Relaxed structures: Fd-3m C(110) on I4/mmm RbAgO(110)

9 cells of C(110) on 2 of RbAgO(110), with [1-10] along [1-1-1]; the film is strained by +3.8% and −3.2% in the plane and +0.1% along its normal. The learned potential PET-MAD placed the film on the substrate, for up to three pairs of terminations. DFT then relaxed up to 6 Å on each side of the interface, with the rest of the substrate held and the rest of the film rigid, and the same atoms of each slab alone.

The interface (Ag24C198H18O24Rb24), relaxed in r2SCAN+rVV10:
288
Lattice="-2.8728 7.0481 0 -8.6185 -7.0481 0 0 0 50.4" pbc="T T F"
Rb -8.615 -4.753 7.654
Rb -5.739 -2.295 7.655
Rb -5.742 2.295 7.654
Rb -2.866 4.753 7.655
O -8.611 -2.053 7.983
O -2.865 -2.053 7.983
Ag -8.615 0 7.961
Ag -2.87 0 7.961
O -8.617 2.053 7.987
O -2.871 2.053 7.987
Ag -8.613 -2.065 10.029
Ag -2.868 -2.065 10.029
Ag -8.617 2.071 10.031
Ag -2.871 2.071 10.031
O -8.618 -2.046 12.077
O -2.873 -2.046 12.077
Ag -8.618 0 12.087
Ag -2.873 0 12.087
O -8.618 2.046 12.077
O -2.873 2.046 12.077
Rb -8.618 -4.84 12.24
Rb -5.746 -2.209 12.24
Rb -5.746 2.209 12.24
Rb -2.873 4.84 12.24
Rb -8.618 -2.209 14.871
Rb -2.873 -2.209 14.871
Rb -8.618 2.209 14.871
Rb -2.873 2.209 14.871
O -8.618 -5.002 15.034
O -5.746 -2.046 15.034
Ag -5.746 0 15.024
Ag 0 0 15.024
O -5.746 2.046 15.034
O -2.873 5.002 15.034
Ag -8.618 -4.993 17.079
Ag -5.746 -2.055 17.079
Ag -5.746 2.055 17.079
Ag -2.873 4.993 17.079
O -8.618 -5.002 19.125
O -5.746 -2.046 19.125
Ag -5.746 0 19.135
Ag 0 0 19.135
O -5.746 2.046 19.125
O -2.873 5.002 19.125
Rb -8.618 -2.209 19.288
Rb -2.873 -2.209 19.288
Rb -8.618 2.209 19.288
Rb -2.873 2.209 19.288
Rb -8.618 -4.84 21.919
Rb -5.746 -2.209 21.919
Rb -5.746 2.209 21.919
Rb -2.873 4.84 21.919
O -2.872 -2.044 22.037
Ag -2.873 -0.002 22.032
O -2.876 2.041 22.047
O -8.619 -2.046 22.074
Ag -8.618 -0.006 22.05
O -8.617 2.035 22.08
Ag -2.853 -2.078 24.081
Ag -8.63 -2.038 24.125
Ag -8.603 1.994 24.131
Ag -2.893 2.045 24.094
O -2.849 -2.077 26.1
O -2.884 2.005 26.115
O -8.624 -2.073 26.153
Ag -2.856 -0.035 26.165
O -8.614 1.995 26.16
Rb -8.623 -4.814 26.315
Rb -5.724 -2.3 26.329
Ag -8.624 -0.04 26.287
Rb -5.747 2.267 26.58
Rb -2.885 4.705 26.567
C -8.335 -6.559 29.424
C -8.193 -5.097 29.45
C -9.291 -4.21 29.443
C -4.997 -3.535 29.435
C -10.251 -1.86 29.426
C -5.949 -1.18 29.426
C -2.903 -1.079 29.444
C -10.104 -0.396 29.438
C -7.049 -0.297 29.441
C -2.768 0.389 29.441
C -6.904 1.17 29.421
C -3.866 1.273 29.436
C -3.724 2.738 29.442
C -4.822 3.622 29.438
C -4.679 5.087 29.434
C -9.155 -2.749 29.454
C -6.091 -2.645 29.452
C -8.004 2.05 29.455
C -7.275 -4.635 30.51
C -7.01 -3.107 30.509
C -4.085 -3.068 30.509
C -8.232 -2.284 30.504
C -3.819 -1.541 30.504
C -7.967 -0.756 30.504
C -5.042 -0.72 30.51
C -0.623 0.028 30.509
C -9.19 0.064 30.505
C -4.776 0.808 30.509
C -1.848 0.849 30.503
C -8.926 1.591 30.508
C -6 1.629 30.512
C -1.589 2.378 30.508
C -5.736 3.16 30.511
C -2.808 3.2 30.507
C -2.539 4.728 30.51
C -3.765 5.548 30.507
C -8.419 -6.611 31.798
C -8.103 -5.046 31.8
C -9.379 -4.264 31.798
C -4.909 -3.475 31.799
C -9.06 -2.699 31.799
C -6.184 -2.694 31.8
C -10.335 -1.915 31.798
C -5.865 -1.129 31.797
C -2.992 -1.129 31.798
C -10.02 -0.35 31.799
C -7.139 -0.344 31.799
C -2.678 0.438 31.797
C -6.824 1.222 31.799
C -3.952 1.223 31.798
C -8.097 2.009 31.802
C -3.634 2.79 31.798
C -4.91 3.57 31.799
C -4.589 5.136 31.798
C -7.306 -4.653 33.053
C -6.982 -3.086 33.053
C -4.114 -3.087 33.053
C -8.263 -2.304 33.053
C -3.79 -1.519 33.053
C -7.94 -0.736 33.053
C -5.071 -0.737 33.053
C -9.221 0.046 33.053
C -0.598 0.047 33.053
C -4.748 0.83 33.053
C -1.879 0.829 33.053
C -8.897 1.613 33.053
C -6.029 1.612 33.053
C -1.556 2.396 33.053
C -5.705 3.179 33.053
C -2.837 3.178 33.053
C -2.513 4.746 33.053
C -3.794 5.528 33.053
C -8.423 -6.611 34.313
C -8.099 -5.043 34.313
C -9.38 -4.261 34.313
C -4.907 -3.477 34.313
C -9.057 -2.694 34.313
C -6.188 -2.695 34.313
C -10.338 -1.912 34.313
C -5.865 -1.128 34.313
C -2.996 -1.129 34.313
C -10.015 -0.345 34.313
C -7.146 -0.346 34.313
C -2.673 0.439 34.313
C -6.823 1.222 34.313
C -3.954 1.22 34.313
C -8.104 2.003 34.313
C -3.631 2.788 34.313
C -4.912 3.57 34.313
C -4.588 5.137 34.313
C -7.306 -4.653 35.573
C -6.982 -3.086 35.574
C -4.114 -3.087 35.573
C -8.263 -2.304 35.573
C -3.79 -1.519 35.574
C -7.94 -0.736 35.574
C -5.071 -0.737 35.573
C -9.221 0.046 35.573
C -0.598 0.047 35.574
C -4.748 0.83 35.574
C -1.879 0.829 35.573
C -8.897 1.613 35.574
C -6.029 1.612 35.573
C -1.556 2.396 35.574
C -5.705 3.179 35.574
C -2.837 3.178 35.573
C -2.513 4.746 35.574
C -3.794 5.528 35.573
C -8.423 -6.611 36.833
C -8.099 -5.043 36.834
C -9.38 -4.261 36.833
C -4.907 -3.477 36.834
C -9.057 -2.694 36.834
C -6.188 -2.695 36.833
C -10.338 -1.912 36.833
C -5.865 -1.128 36.834
C -2.996 -1.129 36.833
C -10.015 -0.345 36.834
C -7.146 -0.346 36.833
C -2.673 0.439 36.834
C -6.823 1.222 36.834
C -3.954 1.22 36.833
C -8.104 2.003 36.833
C -3.631 2.788 36.834
C -4.912 3.57 36.833
C -4.588 5.137 36.834
C -7.306 -4.653 38.093
C -6.982 -3.086 38.094
C -4.114 -3.087 38.093
C -8.263 -2.304 38.093
C -3.79 -1.519 38.094
C -7.94 -0.736 38.094
C -5.071 -0.737 38.093
C -9.221 0.046 38.093
C -0.598 0.047 38.094
C -4.748 0.83 38.094
C -1.879 0.829 38.093
C -8.897 1.613 38.094
C -6.029 1.612 38.093
C -1.556 2.396 38.094
C -5.705 3.179 38.094
C -2.837 3.178 38.093
C -2.513 4.746 38.094
C -3.794 5.528 38.093
C -8.423 -6.611 39.348
C -8.099 -5.043 39.348
C -9.381 -4.262 39.348
C -4.907 -3.477 39.348
C -9.056 -2.694 39.348
C -6.189 -2.696 39.348
C -10.338 -1.912 39.348
C -5.864 -1.128 39.348
C -2.997 -1.129 39.348
C -10.014 -0.345 39.348
C -7.146 -0.346 39.348
C -2.672 0.439 39.348
C -6.822 1.222 39.348
C -3.954 1.22 39.348
C -8.104 2.003 39.348
C -3.63 2.788 39.348
C -4.912 3.569 39.348
C -4.588 5.137 39.348
C -7.303 -4.651 40.605
C -6.984 -3.088 40.605
C -4.111 -3.085 40.605
C -8.26 -2.302 40.605
C -3.792 -1.521 40.605
C -7.941 -0.738 40.605
C -5.068 -0.736 40.605
C -9.218 0.047 40.605
C -0.6 0.045 40.605
C -4.749 0.828 40.605
C -1.876 0.831 40.605
C -8.899 1.611 40.605
C -6.026 1.614 40.605
C -1.557 2.394 40.605
C -5.707 3.177 40.605
C -2.834 3.18 40.605
C -2.515 4.744 40.605
C -3.791 5.529 40.605
C -8.408 -6.589 41.834
C -8.111 -5.065 41.834
C -9.366 -4.239 41.834
C -4.919 -3.499 41.834
C -9.069 -2.716 41.834
C -6.174 -2.673 41.834
C -10.323 -1.89 41.834
C -5.877 -1.15 41.834
C -2.982 -1.107 41.834
C -10.027 -0.366 41.834
C -7.131 -0.324 41.834
C -2.685 0.417 41.834
C -6.835 1.2 41.834
C -3.939 1.243 41.834
C -8.089 2.026 41.834
C -3.643 2.766 41.834
C -4.897 3.592 41.834
C -4.6 5.115 41.834
H -7.552 -4.844 42.743
H -4.36 -3.277 42.743
H -6.729 -2.895 42.745
H -8.51 -2.494 42.743
H -3.537 -1.329 42.745
H -5.318 -0.928 42.743
H -7.687 -0.546 42.745
H -9.468 -0.145 42.743
H -0.345 0.237 42.745
H -2.126 0.638 42.743
H -4.495 1.02 42.745
H -6.276 1.421 42.743
H -8.645 1.803 42.745
H -1.303 2.587 42.745
H -3.084 2.988 42.743
H -5.453 3.37 42.745
H -2.261 4.936 42.745
H -4.041 5.337 42.743

The strained slab of Fd-3m C(110) alone (C198H18), relaxed in r2SCAN+rVV10:
216
Lattice="-2.8728 7.0481 0 -8.6185 -7.0481 0 0 0 26.88" pbc="T T F"
C -8.324 -6.595 6.8
C -8.188 -5.132 6.8
C -9.28 -4.245 6.799
C -4.996 -3.566 6.8
C -9.146 -2.782 6.8
C -6.088 -2.679 6.799
C -10.239 -1.895 6.8
C -5.955 -1.216 6.8
C -2.898 -1.113 6.8
C -10.103 -0.433 6.799
C -7.048 -0.328 6.8
C -2.762 0.35 6.801
C -6.912 1.134 6.8
C -3.854 1.237 6.801
C -8.005 2.02 6.8
C -3.719 2.699 6.799
C -4.811 3.587 6.8
C -4.677 5.05 6.8
C -7.272 -4.667 7.861
C -7.007 -3.141 7.859
C -4.077 -3.103 7.859
C -8.229 -2.321 7.862
C -3.817 -1.575 7.861
C -7.966 -0.794 7.86
C -5.037 -0.752 7.86
C -9.184 0.031 7.859
C -0.624 -0.01 7.86
C -4.772 0.774 7.862
C -1.843 0.814 7.86
C -8.925 1.558 7.86
C -5.992 1.597 7.86
C -1.58 2.341 7.859
C -5.729 3.123 7.86
C -2.8 3.162 7.858
C -2.538 4.688 7.86
C -3.758 5.512 7.86
C -8.415 -6.646 9.153
C -8.098 -5.08 9.155
C -9.373 -4.295 9.153
C -4.906 -3.511 9.153
C -9.058 -2.729 9.155
C -6.182 -2.729 9.153
C -10.332 -1.944 9.153
C -5.864 -1.162 9.154
C -2.988 -1.162 9.153
C -10.012 -0.379 9.153
C -7.139 -0.379 9.153
C -2.671 0.404 9.153
C -6.821 1.187 9.154
C -3.945 1.188 9.155
C -8.096 1.971 9.153
C -3.628 2.754 9.153
C -4.903 3.536 9.154
C -4.586 5.102 9.154
C -7.301 -4.687 10.408
C -6.977 -3.119 10.408
C -4.109 -3.121 10.408
C -8.258 -2.338 10.408
C -3.785 -1.553 10.408
C -7.935 -0.77 10.408
C -5.066 -0.771 10.408
C -9.216 0.012 10.408
C -0.593 0.013 10.408
C -4.743 0.796 10.408
C -1.874 0.795 10.408
C -8.893 1.579 10.408
C -6.024 1.578 10.408
C -1.551 2.362 10.408
C -5.701 3.145 10.408
C -2.832 3.144 10.408
C -2.509 4.712 10.408
C -3.79 5.494 10.408
C -8.418 -6.645 11.668
C -8.095 -5.077 11.668
C -9.376 -4.295 11.668
C -4.903 -3.511 11.668
C -9.052 -2.728 11.668
C -6.184 -2.729 11.668
C -10.333 -1.946 11.668
C -5.86 -1.162 11.668
C -2.992 -1.163 11.668
C -10.01 -0.379 11.668
C -7.141 -0.38 11.668
C -2.668 0.405 11.668
C -6.818 1.188 11.668
C -3.949 1.186 11.668
C -8.099 1.969 11.668
C -3.626 2.754 11.668
C -4.907 3.536 11.668
C -4.583 5.103 11.668
C -7.301 -4.687 12.928
C -6.977 -3.119 12.928
C -4.109 -3.121 12.928
C -8.258 -2.338 12.928
C -3.785 -1.553 12.928
C -7.935 -0.77 12.928
C -5.066 -0.771 12.928
C -9.216 0.012 12.928
C -0.593 0.013 12.928
C -4.743 0.796 12.928
C -1.874 0.795 12.928
C -8.893 1.579 12.928
C -6.024 1.578 12.928
C -1.551 2.362 12.928
C -5.701 3.145 12.928
C -2.832 3.144 12.928
C -2.509 4.712 12.928
C -3.79 5.494 12.928
C -8.418 -6.645 14.188
C -8.095 -5.077 14.188
C -9.376 -4.295 14.188
C -4.903 -3.511 14.188
C -9.052 -2.728 14.188
C -6.184 -2.729 14.188
C -10.333 -1.946 14.188
C -5.86 -1.162 14.188
C -2.992 -1.163 14.188
C -10.01 -0.379 14.188
C -7.141 -0.38 14.188
C -2.668 0.405 14.188
C -6.818 1.188 14.188
C -3.949 1.186 14.188
C -8.099 1.969 14.188
C -3.626 2.754 14.188
C -4.907 3.536 14.188
C -4.583 5.103 14.188
C -7.301 -4.687 15.448
C -6.977 -3.119 15.448
C -4.109 -3.121 15.448
C -8.258 -2.338 15.448
C -3.785 -1.553 15.448
C -7.935 -0.77 15.448
C -5.066 -0.771 15.448
C -9.216 0.012 15.448
C -0.593 0.013 15.448
C -4.743 0.796 15.448
C -1.874 0.795 15.448
C -8.893 1.579 15.448
C -6.024 1.578 15.448
C -1.551 2.362 15.448
C -5.701 3.145 15.448
C -2.832 3.144 15.448
C -2.509 4.712 15.448
C -3.79 5.494 15.448
C -8.418 -6.645 16.703
C -8.094 -5.077 16.703
C -9.376 -4.296 16.703
C -4.902 -3.511 16.703
C -9.052 -2.728 16.703
C -6.184 -2.73 16.703
C -10.333 -1.946 16.703
C -5.859 -1.162 16.703
C -2.992 -1.163 16.703
C -10.009 -0.379 16.703
C -7.141 -0.38 16.703
C -2.667 0.405 16.703
C -6.817 1.188 16.703
C -3.949 1.186 16.703
C -8.099 1.969 16.703
C -3.625 2.754 16.703
C -4.907 3.535 16.703
C -4.583 5.103 16.703
C -7.298 -4.685 17.959
C -6.979 -3.121 17.96
C -4.106 -3.119 17.959
C -8.255 -2.336 17.959
C -3.787 -1.555 17.96
C -7.936 -0.772 17.96
C -5.063 -0.77 17.959
C -9.213 0.013 17.959
C -0.595 0.011 17.96
C -4.744 0.794 17.96
C -1.871 0.797 17.959
C -8.894 1.577 17.96
C -6.021 1.58 17.959
C -1.552 2.36 17.96
C -5.702 3.143 17.96
C -2.829 3.146 17.959
C -2.51 4.71 17.96
C -3.787 5.495 17.959
C -8.403 -6.623 19.188
C -8.107 -5.099 19.189
C -9.361 -4.273 19.188
C -4.915 -3.533 19.189
C -9.064 -2.75 19.189
C -6.169 -2.707 19.188
C -10.318 -1.924 19.188
C -5.872 -1.183 19.189
C -2.977 -1.141 19.188
C -10.022 -0.4 19.189
C -7.126 -0.358 19.188
C -2.68 0.383 19.189
C -6.83 1.166 19.189
C -3.934 1.209 19.188
C -8.084 1.992 19.188
C -3.638 2.732 19.189
C -4.892 3.558 19.188
C -4.595 5.081 19.189
H -7.548 -4.878 20.098
H -4.356 -3.311 20.098
H -6.725 -2.929 20.1
H -8.505 -2.528 20.098
H -3.533 -1.363 20.1
H -5.313 -0.962 20.098
H -7.682 -0.58 20.1
H -9.463 -0.179 20.098
H -0.341 0.203 20.1
H -2.121 0.604 20.098
H -4.49 0.986 20.1
H -6.271 1.387 20.098
H -8.64 1.769 20.1
H -1.298 2.553 20.1
H -3.079 2.954 20.098
H -5.448 3.336 20.1
H -2.256 4.902 20.1
H -4.036 5.303 20.098
